Relaxed structures from a DFT study of these cases:
- phenylphosphonic acid adsorbed on methylated amorphous SiO2 (a model of SiOCH), with 2.8 Si-CH3 and 1.4 OH per nm²
- the reaction PhPO3H2 → C6H6O3P* + H* (by O-H scission, opening one of the surface's Si-O bonds; PhPO3H2 = phenylphosphonic acid) on methylated amorphous SiO2 (a model of SiOCH), with 2.8 Si-CH3 and 1.4 OH per nm²
- the reaction OH* + PhPO3H2 → C6H6O3P* + H2O (PhPO3H2 = phenylphosphonic acid) on methylated amorphous SiO2 (a model of SiOCH), with 2.8 Si-CH3 and 1.4 OH per nm²

They can include metastable forms and reference structures, such as a clean host or a free molecule. Learned potentials proposed many of the starting structures, and made any amorphous part.

A slab (C10H27O59PSi29), relaxed in r2SCAN+rVV10 with the first 34 atoms held:
126
Lattice="12.0481 0 0 -0.1842 12.0409 0 0 0 32.5" pbc="T T F"
H 6.495 8.504 6
H 1.397 2.37 6.221
H 5.891 4.253 6.189
H 11.44 11.547 6.236
O 0.269 11.59 6.618
O 0.771 2.226 6.933
O 8.161 3.645 7.092
H 10.634 4.226 7.212
Si 6.606 3.958 7.436
Si 6.571 8.685 7.449
Si 0.771 0.764 7.654
O 7.192 10.182 7.744
H 2.94 4.14 7.884
Si 9.444 3.98 8.027
O 5.941 2.668 8.148
O 7.549 7.546 8.092
O 5.076 8.57 8.086
O 2.237 0.405 8.21
O 6.488 5.182 8.481
O 9.145 0.083 8.704
O 11.695 0.874 8.784
O 9.067 5.368 8.81
O 3.884 10.753 8.875
O 9.703 2.679 8.951
Si 7.654 6.183 8.968
Si 7.948 10.878 9
Si 3.326 0.06 9.346
Si 10.2 1.178 9.301
Si 4.285 9.267 9.312
O 8.806 9.659 9.647
O 2.968 8.441 9.835
O 6.863 11.426 10.101
O 5.329 9.28 10.562
O 2.308 11.819 10.685
Si 3.016 4.294 9.33
O 3.022 5.889 9.47
O 4.476 1.161 9.66
Si 5.367 2.511 9.67
O 4.382 3.74 9.994
O 1.799 3.59 10.139
O 7.32 6.454 10.52
Si 2.851 7.022 10.576
O 6.534 2.619 10.812
O 10.324 1.085 10.903
Si 9.207 9.488 11.215
O 1.403 6.791 11.273
O 11.732 3.249 11.546
O 10.677 10.049 11.498
O 4.135 7.034 11.585
Si 1.302 3.308 11.658
O 9.04 7.969 11.711
Si 7.092 11.471 11.715
Si 10.46 2.332 11.928
O 9.036 3.16 11.853
Si 4.994 8.389 11.919
Si 7.58 2.415 12.038
Si 7.705 7.08 11.951
Si 2.012 0.29 12.136
O 7.936 0.847 12.073
O 8.16 10.34 12.096
O 1.985 1.928 12.209
O 0.324 11.836 12.367
O 6.432 7.945 12.51
O 1.7 4.578 12.618
Si 1.162 6.123 12.739
O 5.858 11.285 12.747
Si 11.417 10.627 12.817
O 4.058 9.222 12.933
O 8.042 5.961 13.039
O 2.798 11.576 13.184
O 0.238 9.368 13.34
O 10.722 1.833 13.423
O 11.713 6.112 13.36
O 7.069 2.77 13.536
O 1.937 7.19 13.709
H 9.249 3.875 13.777
O 10.365 11.272 13.884
Si 3.361 10.273 13.95
H 3.984 4.998 14.139
H 3.279 2.642 14.405
Si 1.135 8.477 14.356
Si 5.961 11.282 14.405
Si 10.298 0.727 14.534
Si 8.532 5.773 14.585
O 9.16 4.264 14.657
H 7.025 9.136 14.696
H 8.252 10.393 14.733
O 6.206 0.758 14.934
O 8.756 1.045 14.892
Si 7.36 1.904 14.928
O 2.284 9.487 14.875
Si 11.337 6.448 14.951
O 9.751 6.794 14.967
O 4.503 10.785 14.975
C 3.716 4.622 15.119
C 7.244 10.144 15.052
C 3.331 3.296 15.268
O 1.718 0.661 15.441
O 0.106 7.811 15.409
H 6.287 5.456 15.488
H 6.827 7.129 15.644
H 0.113 0.753 15.657
H 11.448 4.117 15.727
C 7.14 6.086 15.734
O 11.196 0.89 15.86
H 0.908 5.001 16.038
C 11.866 5.072 16.046
H 4 6.513 16.095
H 7.209 10.142 16.145
C 3.731 5.471 16.221
H 3.862 11.789 16.38
C 2.97 2.812 16.529
C 7.146 2.82 16.499
H 6.216 3.392 16.499
P 2.407 1.121 16.673
H 7.978 3.478 16.732
H 7.411 5.909 16.775
O 3.624 0.234 17.12
H 11.558 5.259 17.078
H 7.062 2.068 17.288
C 3.39 4.988 17.48
C 3.013 3.661 17.637
H 0.557 1.129 17.746
O 1.498 1.07 17.972
H 3.396 5.653 18.336
H 2.724 3.289 18.613

A slab (C10H27O59PSi29), relaxed in r2SCAN+rVV10 with the first 34 atoms held:
126
Lattice="12.0481 0 0 -0.1842 12.0409 0 0 0 32.5" pbc="T T F"
H 6.495 8.504 6
H 1.397 2.37 6.221
H 5.891 4.253 6.189
H 11.44 11.547 6.236
O 0.269 11.59 6.618
O 0.771 2.226 6.933
O 8.161 3.645 7.092
H 10.634 4.226 7.212
Si 6.606 3.958 7.436
Si 6.571 8.685 7.449
Si 0.771 0.764 7.654
O 7.192 10.182 7.744
H 2.94 4.14 7.884
Si 9.444 3.98 8.027
O 5.941 2.668 8.148
O 7.549 7.546 8.092
O 5.076 8.57 8.086
O 2.237 0.405 8.21
O 6.488 5.182 8.481
O 9.145 0.083 8.704
O 11.695 0.874 8.784
O 9.067 5.368 8.81
O 3.884 10.753 8.875
O 9.703 2.679 8.951
Si 7.654 6.183 8.968
Si 7.948 10.878 9
Si 3.326 0.06 9.346
Si 10.2 1.178 9.301
Si 4.285 9.267 9.312
O 8.806 9.659 9.647
O 2.968 8.441 9.835
O 6.863 11.426 10.101
O 5.329 9.28 10.562
O 2.308 11.819 10.685
Si 3.02 4.303 9.327
O 3.029 5.897 9.466
O 4.473 1.162 9.664
Si 5.368 2.512 9.672
O 4.379 3.739 9.995
O 1.794 3.611 10.136
O 7.303 6.466 10.513
Si 2.847 7.024 10.58
O 6.527 2.622 10.822
O 10.327 1.089 10.902
Si 9.201 9.484 11.216
O 1.4 6.776 11.274
O 11.727 3.252 11.529
O 10.67 10.048 11.498
Si 1.289 3.33 11.648
O 4.125 7.038 11.594
O 9.02 7.967 11.717
Si 7.102 11.476 11.712
O 9.033 3.169 11.847
Si 10.454 2.338 11.923
Si 4.97 8.403 11.919
O 7.956 0.85 12.049
Si 7.584 2.413 12.041
Si 7.676 7.089 11.95
Si 2.002 0.291 12.13
O 8.162 10.342 12.097
O 2.011 1.947 12.194
O 0.305 11.868 12.327
O 6.409 7.963 12.516
O 1.695 4.575 12.635
Si 1.154 6.126 12.75
Si 11.421 10.643 12.803
O 5.873 11.305 12.751
O 3.993 9.263 12.873
O 7.991 5.952 13.027
O 0.28 9.4 13.297
O 2.744 11.625 13.255
O 10.73 1.852 13.417
O 11.705 6.107 13.368
H 3.236 2.457 13.451
O 7.087 2.732 13.55
O 1.925 7.201 13.709
H 9.276 3.9 13.791
O 10.402 11.285 13.895
Si 3.358 10.289 13.961
O 3.808 2.62 14.223
Si 1.128 8.497 14.343
Si 5.986 11.238 14.409
Si 10.344 0.746 14.543
Si 8.494 5.789 14.572
O 9.154 4.295 14.663
H 3.662 5.089 14.729
H 7.092 9.11 14.674
H 8.297 10.392 14.719
O 8.776 0.998 14.866
Si 7.399 1.87 14.935
Si 11.285 6.486 14.942
O 9.7 6.844 14.906
O 2.278 9.497 14.882
O 4.542 10.727 14.947
O 6.231 0.716 14.987
C 7.293 10.119 15.036
O 1.629 1.908 15.385
O 0.059 7.857 15.37
H 6.239 5.47 15.465
P 3.018 2.374 15.576
H 11.587 4.156 15.688
C 7.103 6.079 15.731
H 6.8 7.127 15.683
H 0.085 1.272 15.776
C 3.44 5.111 15.789
O 11.207 0.957 15.869
H 4.724 1.079 15.904
H 3.695 7.235 15.955
C 11.747 5.147 16.111
H 7.258 10.109 16.128
O 3.922 1.372 16.386
H 0.749 5.241 16.392
C 7.212 2.795 16.506
H 6.314 3.414 16.508
C 3.132 3.926 16.458
C 3.459 6.318 16.481
H 8.076 3.414 16.727
H 7.372 5.862 16.766
H 11.154 5.22 17.025
H 7.102 2.054 17.302
C 2.846 3.959 17.826
C 3.169 6.346 17.839
H 2.606 3.041 18.35
H 3.178 7.288 18.373
C 2.865 5.165 18.511
H 2.639 5.186 19.57

A slab (C10H27O59PSi29), relaxed in r2SCAN+rVV10 with the first 34 atoms held:
126
Lattice="12.0481 0 0 -0.1842 12.0409 0 0 0 32.5" pbc="T T F"
H 6.495 8.504 6
H 1.397 2.37 6.221
H 5.891 4.253 6.189
H 11.44 11.547 6.236
O 0.269 11.59 6.618
O 0.771 2.226 6.933
O 8.161 3.645 7.092
H 10.634 4.226 7.212
Si 6.606 3.958 7.436
Si 6.571 8.685 7.449
Si 0.771 0.764 7.654
O 7.192 10.182 7.744
H 2.94 4.14 7.884
Si 9.444 3.98 8.027
O 5.941 2.668 8.148
O 7.549 7.546 8.092
O 5.076 8.57 8.086
O 2.237 0.405 8.21
O 6.488 5.182 8.481
O 9.145 0.083 8.704
O 11.695 0.874 8.784
O 9.067 5.368 8.81
O 3.884 10.753 8.875
O 9.703 2.679 8.951
Si 7.654 6.183 8.968
Si 7.948 10.878 9
Si 3.326 0.06 9.346
Si 10.2 1.178 9.301
Si 4.285 9.267 9.312
O 8.806 9.659 9.647
O 2.968 8.441 9.835
O 6.863 11.426 10.101
O 5.329 9.28 10.562
O 2.308 11.819 10.685
Si 3.023 4.312 9.328
O 3.055 5.908 9.447
O 4.476 1.161 9.659
Si 5.367 2.512 9.67
O 4.377 3.737 9.994
O 1.793 3.661 10.164
O 7.307 6.471 10.513
Si 2.869 7.019 10.575
O 6.533 2.628 10.811
O 10.33 1.091 10.902
Si 9.214 9.486 11.212
O 1.433 6.74 11.284
O 11.729 3.263 11.549
O 10.687 10.046 11.477
O 4.147 7.034 11.586
Si 1.297 3.318 11.666
O 9.032 7.97 11.717
Si 7.105 11.471 11.711
Si 10.461 2.336 11.927
O 9.038 3.166 11.852
Si 7.685 7.095 11.947
Si 4.981 8.403 11.922
Si 7.583 2.417 12.031
Si 2.018 0.302 12.139
O 7.943 0.852 12.052
O 8.182 10.352 12.095
O 1.997 1.943 12.187
O 0.324 11.857 12.342
O 6.423 7.973 12.517
O 1.692 4.551 12.703
O 5.877 11.274 12.744
Si 1.16 6.119 12.763
Si 11.437 10.63 12.786
O 3.999 9.243 12.887
O 7.999 5.954 13.02
O 2.775 11.614 13.235
O 11.693 6.13 13.341
O 0.286 9.374 13.272
O 10.727 1.833 13.419
O 7.079 2.749 13.538
O 1.926 7.18 13.74
H 9.251 3.892 13.764
O 10.399 11.258 13.875
Si 3.36 10.283 13.959
H 2.734 3.628 14.227
Si 1.129 8.495 14.342
Si 5.977 11.238 14.402
Si 10.323 0.712 14.524
O 9.149 4.28 14.643
Si 8.486 5.773 14.565
H 7.059 9.118 14.746
H 8.289 10.375 14.7
O 8.755 0.975 14.842
O 6.2 0.737 14.93
Si 7.39 1.868 14.911
O 3.364 3.316 14.897
Si 11.28 6.498 14.92
O 9.689 6.824 14.925
O 2.269 9.503 14.878
O 4.539 10.728 14.951
C 7.29 10.139 15.055
O 1.671 1.44 15.353
H 6.212 5.46 15.403
O 0.041 7.871 15.361
H 0.089 1.074 15.735
H 11.477 4.171 15.711
C 7.077 6.051 15.709
H 6.792 7.105 15.685
H 4.678 1.173 15.757
O 11.171 0.913 15.866
P 2.761 2.261 15.927
C 11.812 5.153 16.045
H 0.855 5.152 16.115
H 7.281 10.178 16.147
O 4.044 1.512 16.425
C 7.226 2.772 16.494
H 6.331 3.393 16.508
H 8.097 3.384 16.714
H 7.328 5.8 16.74
H 11.436 5.316 17.058
H 3.845 4.614 17.227
H 7.114 2.022 17.281
C 2.265 3.16 17.388
H 0.578 1.885 17.788
C 2.984 4.285 17.799
C 1.149 2.745 18.114
C 2.583 4.994 18.922
C 0.757 3.454 19.243
H 3.136 5.873 19.231
C 1.47 4.577 19.645
H 11.936 3.132 19.803
H 1.155 5.133 20.52

A slab (C10H27O59PSi29), relaxed in r2SCAN+rVV10 with the first 34 atoms held:
126
Lattice="12.0481 0 0 -0.1842 12.0409 0 0 0 32.5" pbc="T T F"
H 6.495 8.504 6
H 1.397 2.37 6.221
H 5.891 4.253 6.189
H 11.44 11.547 6.236
O 0.269 11.59 6.618
O 0.771 2.226 6.933
O 8.161 3.645 7.092
H 10.634 4.226 7.212
Si 6.606 3.958 7.436
Si 6.571 8.685 7.449
Si 0.771 0.764 7.654
O 7.192 10.182 7.744
H 2.94 4.14 7.884
Si 9.444 3.98 8.027
O 5.941 2.668 8.148
O 7.549 7.546 8.092
O 5.076 8.57 8.086
O 2.237 0.405 8.21
O 6.488 5.182 8.481
O 9.145 0.083 8.704
O 11.695 0.874 8.784
O 9.067 5.368 8.81
O 3.884 10.753 8.875
O 9.703 2.679 8.951
Si 7.654 6.183 8.968
Si 7.948 10.878 9
Si 3.326 0.06 9.346
Si 10.2 1.178 9.301
Si 4.285 9.267 9.312
O 8.806 9.659 9.647
O 2.968 8.441 9.835
O 6.863 11.426 10.101
O 5.329 9.28 10.562
O 2.308 11.819 10.685
Si 3.018 4.302 9.331
O 3.024 5.895 9.484
O 4.474 1.162 9.662
Si 5.368 2.513 9.672
O 4.381 3.741 9.994
O 1.795 3.611 10.143
O 7.296 6.466 10.513
Si 2.847 7.03 10.589
O 6.529 2.623 10.822
O 10.321 1.083 10.902
Si 9.2 9.47 11.213
O 1.4 6.81 11.29
O 11.718 3.269 11.527
O 10.68 10.016 11.472
O 4.119 7.045 11.612
Si 1.287 3.328 11.656
O 9.011 7.957 11.722
Si 7.095 11.461 11.716
Si 10.465 2.332 11.92
O 9.037 3.151 11.863
Si 4.969 8.416 11.926
Si 7.578 2.408 12.046
Si 7.663 7.083 11.955
Si 1.994 0.306 12.123
O 7.931 0.842 12.068
O 8.18 10.348 12.096
O 1.961 1.942 12.198
O 0.301 11.849 12.307
O 6.407 7.972 12.516
O 1.67 4.591 12.633
Si 1.129 6.135 12.745
O 5.866 11.253 12.745
Si 11.444 10.605 12.766
O 3.966 9.263 12.87
O 7.96 5.933 13.025
O 0.322 9.375 13.242
O 11.677 6.147 13.342
O 2.729 11.643 13.259
O 10.771 1.817 13.404
O 7.085 2.751 13.553
H 9.275 3.885 13.696
O 1.909 7.185 13.75
O 10.415 11.227 13.873
H 4.018 2.25 14.025
Si 3.341 10.301 13.956
H 4.264 4.695 14.254
H 3.559 7.155 14.445
Si 1.108 8.511 14.372
Si 5.971 11.224 14.412
Si 10.352 0.684 14.485
O 9.239 4.273 14.58
Si 8.502 5.737 14.554
H 6.998 9.061 14.748
H 8.256 10.296 14.711
O 8.814 1.012 14.846
O 6.269 0.701 14.931
Si 7.407 1.851 14.92
Si 11.256 6.515 14.92
O 9.667 6.831 14.896
O 2.253 9.524 14.879
O 4.515 10.745 14.947
C 3.755 2.732 14.957
C 3.897 4.108 15.089
O 4.262 7.06 15.122
C 7.248 10.077 15.057
O -0.04 7.92 15.326
H 0.258 4.385 15.544
H 6.327 5.281 15.577
H 6.788 6.969 15.722
O 11.317 0.771 15.781
C 7.165 5.948 15.774
H 3.203 0.899 15.922
C 3.295 1.973 16.025
C 11.784 5.181 16.082
H 7.235 10.114 16.149
H 11.382 1.617 16.228
C 3.573 4.734 16.295
C 7.268 2.734 16.519
P 3.616 6.513 16.466
H 6.307 3.241 16.616
H 10.93 4.732 16.59
H 8.07 3.445 16.692
H 0.424 5.602 16.816
H 7.51 5.777 16.794
O 2.322 7.117 16.821
C 2.97 2.591 17.229
H 7.31 1.963 17.293
C 3.104 3.966 17.365
O 4.754 6.777 17.549
H 4.556 7.581 18.044
H 2.614 1.999 18.064
H 2.84 4.449 18.299

A slab (C10H27O59PSi29), relaxed in r2SCAN+rVV10 with the first 34 atoms held:
126
Lattice="12.0481 0 0 -0.1842 12.0409 0 0 0 32.5" pbc="T T F"
H 6.495 8.504 6
H 1.397 2.37 6.221
H 5.891 4.253 6.189
H 11.44 11.547 6.236
O 0.269 11.59 6.618
O 0.771 2.226 6.933
O 8.161 3.645 7.092
H 10.634 4.226 7.212
Si 6.606 3.958 7.436
Si 6.571 8.685 7.449
Si 0.771 0.764 7.654
O 7.192 10.182 7.744
H 2.94 4.14 7.884
Si 9.444 3.98 8.027
O 5.941 2.668 8.148
O 7.549 7.546 8.092
O 5.076 8.57 8.086
O 2.237 0.405 8.21
O 6.488 5.182 8.481
O 9.145 0.083 8.704
O 11.695 0.874 8.784
O 9.067 5.368 8.81
O 3.884 10.753 8.875
O 9.703 2.679 8.951
Si 7.654 6.183 8.968
Si 7.948 10.878 9
Si 3.326 0.06 9.346
Si 10.2 1.178 9.301
Si 4.285 9.267 9.312
O 8.806 9.659 9.647
O 2.968 8.441 9.835
O 6.863 11.426 10.101
O 5.329 9.28 10.562
O 2.308 11.819 10.685
Si 3.019 4.3 9.328
O 3.041 5.893 9.474
O 4.476 1.16 9.664
Si 5.369 2.512 9.67
O 4.377 3.734 9.998
O 1.79 3.605 10.13
O 7.311 6.458 10.522
Si 2.857 7.027 10.58
O 6.536 2.632 10.812
O 10.322 1.082 10.902
Si 9.192 9.474 11.213
O 1.403 6.792 11.262
O 11.726 3.257 11.545
O 10.674 10.024 11.458
Si 1.296 3.325 11.649
O 4.122 7.047 11.608
O 9.009 7.965 11.73
Si 7.09 11.466 11.716
Si 10.471 2.322 11.93
O 9.048 3.152 11.869
Si 4.954 8.422 11.935
Si 7.583 2.414 12.036
Si 7.654 7.099 11.963
Si 1.991 0.309 12.118
O 7.931 0.849 12.058
O 8.18 10.357 12.098
O 1.974 1.943 12.197
O 0.291 11.865 12.289
O 6.402 7.994 12.511
O 1.702 4.584 12.614
Si 1.17 6.127 12.728
Si 11.441 10.616 12.743
O 3.935 9.315 12.817
O 5.864 11.27 12.75
O 7.949 5.978 13.07
O 0.331 9.386 13.207
O 11.718 6.126 13.334
O 2.688 11.647 13.28
O 10.766 1.794 13.414
O 7.085 2.768 13.539
H 4.032 2.972 13.715
H 9.256 3.897 13.666
O 1.941 7.191 13.706
Si 3.343 10.306 13.947
O 10.435 11.221 13.88
H 4.313 5.413 14.077
Si 1.138 8.497 14.29
Si 5.95 11.256 14.42
Si 10.312 0.676 14.495
O 9.25 4.277 14.555
Si 8.563 5.758 14.562
C 3.861 3.397 14.696
H 8.217 10.267 14.685
O 8.77 0.989 14.817
H 6.893 9.096 14.842
O 6.222 0.744 14.924
Si 7.387 1.866 14.906
C 4.02 4.763 14.895
Si 11.332 6.502 14.91
O 9.748 6.83 14.897
O 2.24 9.531 14.884
O 4.488 10.785 14.947
C 7.217 10.11 15.082
O 4.728 7.716 15.236
O 0.053 7.905 15.324
H 3.397 1.508 15.595
C 3.493 2.576 15.754
H 11.454 4.216 15.813
H 6.447 5.38 15.755
H 7.028 7.051 15.85
O 11.124 0.856 15.884
C 7.328 6.002 15.889
H 11.986 0.446 15.968
H 0.93 5.103 16.019
C 11.888 5.184 16.061
C 3.822 5.311 16.165
H 7.246 10.207 16.17
P 4.144 7.055 16.413
C 7.286 2.759 16.501
H 2.654 8.555 16.544
H 6.355 3.321 16.588
H 8.133 3.415 16.676
H 7.792 5.786 16.855
O 2.791 7.682 16.948
C 3.281 3.12 17.018
H 11.626 5.437 17.091
C 3.452 4.482 17.228
H 7.276 1.991 17.278
H 5.914 6.817 17.598
H 2.998 2.48 17.846
O 5.014 7.132 17.753
H 3.308 4.903 18.216

A slab (C10H27O59PSi29), relaxed in r2SCAN+rVV10 with the first 34 atoms held:
126
Lattice="12.0481 0 0 -0.1842 12.0409 0 0 0 32.5" pbc="T T F"
H 6.495 8.504 6
H 1.397 2.37 6.221
H 5.891 4.253 6.189
H 11.44 11.547 6.236
O 0.269 11.59 6.618
O 0.771 2.226 6.933
O 8.161 3.645 7.092
H 10.634 4.226 7.212
Si 6.606 3.958 7.436
Si 6.571 8.685 7.449
Si 0.771 0.764 7.654
O 7.192 10.182 7.744
H 2.94 4.14 7.884
Si 9.444 3.98 8.027
O 5.941 2.668 8.148
O 7.549 7.546 8.092
O 5.076 8.57 8.086
O 2.237 0.405 8.21
O 6.488 5.182 8.481
O 9.145 0.083 8.704
O 11.695 0.874 8.784
O 9.067 5.368 8.81
O 3.884 10.753 8.875
O 9.703 2.679 8.951
Si 7.654 6.183 8.968
Si 7.948 10.878 9
Si 3.326 0.06 9.346
Si 10.2 1.178 9.301
Si 4.285 9.267 9.312
O 8.806 9.659 9.647
O 2.968 8.441 9.835
O 6.863 11.426 10.101
O 5.329 9.28 10.562
O 2.308 11.819 10.685
Si 3.024 4.304 9.327
O 3.039 5.898 9.47
O 4.473 1.162 9.664
Si 5.372 2.511 9.673
O 4.382 3.737 9.996
O 1.798 3.617 10.139
O 7.302 6.463 10.513
Si 2.851 7.025 10.582
O 6.531 2.621 10.821
O 10.324 1.085 10.902
Si 9.199 9.482 11.217
O 1.404 6.774 11.276
O 11.73 3.249 11.525
O 10.67 10.038 11.503
Si 1.292 3.33 11.649
O 4.124 7.047 11.602
O 9.022 7.963 11.714
Si 7.095 11.473 11.713
O 9.04 3.162 11.848
Si 10.46 2.333 11.926
Si 7.68 7.083 11.949
Si 4.979 8.405 11.924
Si 7.585 2.414 12.045
Si 1.987 0.293 12.123
O 7.942 0.847 12.063
O 8.16 10.341 12.097
O 2.013 1.946 12.19
O 0.291 11.87 12.312
O 6.416 7.959 12.515
O 1.696 4.573 12.642
O 5.857 11.285 12.738
Si 1.156 6.125 12.752
Si 11.417 10.643 12.803
O 4.025 9.26 12.91
O 7.996 5.948 13.026
O 2.717 11.608 13.245
O 0.29 9.409 13.302
O 10.751 1.846 13.417
O 11.704 6.114 13.363
H 3.273 2.407 13.483
O 7.098 2.757 13.55
O 1.927 7.199 13.714
H 9.259 3.888 13.792
O 10.398 11.282 13.896
Si 3.347 10.291 13.962
O 3.839 2.486 14.272
Si 1.128 8.495 14.347
Si 5.974 11.253 14.398
Si 10.351 0.747 14.546
Si 8.5 5.786 14.571
O 9.177 4.3 14.66
H 7.024 9.083 14.657
H 8.246 10.347 14.73
H 3.712 4.944 14.779
O 6.271 0.714 14.947
O 8.794 1.026 14.873
Si 7.402 1.878 14.932
Si 11.284 6.485 14.939
O 9.7 6.847 14.909
O 2.283 9.49 14.892
C 7.234 10.085 15.031
O 4.496 10.817 14.959
O 1.609 1.815 15.291
O 0.058 7.856 15.371
H 6.245 5.457 15.462
P 2.987 2.261 15.589
H 11.62 4.152 15.654
C 7.105 6.072 15.728
H 6.8 7.119 15.679
H 0.1 1.235 15.764
C 3.446 4.975 15.829
O 11.217 0.939 15.874
H 4.169 0.495 16.019
H 3.719 7.096 15.992
C 11.752 5.139 16.098
H 7.187 10.068 16.123
H 0.745 5.252 16.404
O 3.839 1.283 16.484
C 7.197 2.798 16.503
H 6.281 3.391 16.502
C 3.098 3.797 16.492
C 3.454 6.184 16.515
H 8.044 3.438 16.732
H 7.375 5.854 16.763
H 11.135 5.181 16.999
H 7.097 2.05 17.294
C 2.763 3.839 17.849
C 3.121 6.221 17.863
H 2.491 2.927 18.368
H 3.123 7.165 18.395
C 2.778 5.048 18.529
H 2.518 5.077 19.58

A slab (C10H25O58PSi29), relaxed in r2SCAN+rVV10 with the first 34 atoms held:
123
Lattice="12.0481 0 0 -0.1842 12.0409 0 0 0 32.5" pbc="T T F"
H 6.495 8.504 6
H 1.397 2.37 6.221
H 5.891 4.253 6.189
H 11.44 11.547 6.236
O 0.269 11.591 6.618
O 0.771 2.226 6.933
O 8.161 3.645 7.092
H 10.633 4.226 7.212
Si 6.606 3.958 7.436
Si 6.571 8.685 7.449
Si 0.771 0.764 7.654
O 7.192 10.182 7.744
H 2.94 4.14 7.884
Si 9.444 3.98 8.027
O 5.941 2.668 8.148
O 7.549 7.546 8.092
O 5.076 8.57 8.086
O 2.237 0.405 8.21
O 6.488 5.182 8.481
O 9.145 0.083 8.704
O 11.695 0.874 8.784
O 9.067 5.368 8.81
O 3.884 10.753 8.875
O 9.703 2.679 8.951
Si 7.654 6.183 8.968
Si 7.948 10.878 9.001
Si 3.326 0.06 9.347
Si 10.2 1.178 9.301
Si 4.285 9.267 9.312
O 8.806 9.659 9.647
O 2.968 8.441 9.835
O 6.863 11.426 10.101
O 5.329 9.28 10.562
O 2.308 11.819 10.685
Si 3.014 4.299 9.329
O 3.001 5.893 9.468
O 4.47 1.166 9.662
Si 5.364 2.517 9.667
O 4.382 3.749 9.989
O 1.803 3.589 10.143
O 7.304 6.464 10.515
Si 2.843 7.023 10.581
O 6.534 2.63 10.803
O 10.322 1.092 10.904
Si 9.197 9.489 11.22
O 1.402 6.789 11.292
O 11.728 3.264 11.532
O 10.666 10.044 11.523
O 4.134 7.028 11.578
Si 1.3 3.313 11.658
O 9.017 7.972 11.717
Si 7.084 11.474 11.716
Si 10.462 2.346 11.918
O 9.034 3.163 11.864
Si 7.676 7.091 11.949
Si 4.971 8.395 11.913
Si 7.572 2.42 12.033
Si 2 0.287 12.13
O 7.929 0.854 12.062
O 8.162 10.353 12.1
O 1.971 1.925 12.209
O 0.305 11.847 12.339
O 6.409 7.961 12.516
O 1.694 4.569 12.635
O 5.851 11.281 12.741
Si 1.155 6.114 12.757
Si 11.43 10.626 12.824
O 3.981 9.241 12.865
O 8.001 5.959 13.028
O 0.282 9.377 13.313
O 2.73 11.599 13.252
O 10.757 1.844 13.414
O 11.703 6.106 13.375
O 7.05 2.778 13.526
H 9.216 3.9 13.747
O 1.932 7.169 13.735
O 10.402 11.282 13.919
Si 3.36 10.27 13.95
Si 1.135 8.469 14.352
Si 5.954 11.268 14.409
Si 10.286 0.742 14.494
O 9.146 4.279 14.632
Si 8.493 5.779 14.573
H 1.92 1.781 14.683
H 3.564 3.611 14.746
H 7.073 9.147 14.679
O 8.745 1.045 14.822
H 8.272 10.429 14.754
O 6.197 0.753 14.918
Si 7.344 1.896 14.907
O 9.703 6.817 14.94
O 2.295 9.464 14.892
O 4.522 10.724 14.948
Si 11.292 6.474 14.952
C 7.263 10.155 15.051
H 6.221 5.47 15.411
O 0.065 7.844 15.386
C 2.116 2.293 15.617
C 3.046 3.321 15.653
C 7.083 6.066 15.714
H 6.796 7.119 15.675
H 11.353 4.177 15.828
O 0.707 11.5 15.773
O 11.12 1.027 15.859
H 0.822 5.04 16.13
C 11.782 5.137 16.108
H 7.209 10.136 16.142
H 1.366 10.915 16.169
C 7.194 2.793 16.496
H 6.265 3.362 16.543
H 8.034 3.447 16.704
H 7.328 5.827 16.749
P 0.276 0.55 16.766
C 1.442 1.91 16.778
C 3.304 3.976 16.854
H 4.024 4.787 16.886
H 11.458 5.379 17.123
H 7.144 2.03 17.277
C 1.708 2.565 17.981
C 2.635 3.599 18.014
O 11.955 0.089 18.101
H 1.192 2.25 18.879
H 2.839 4.11 18.948
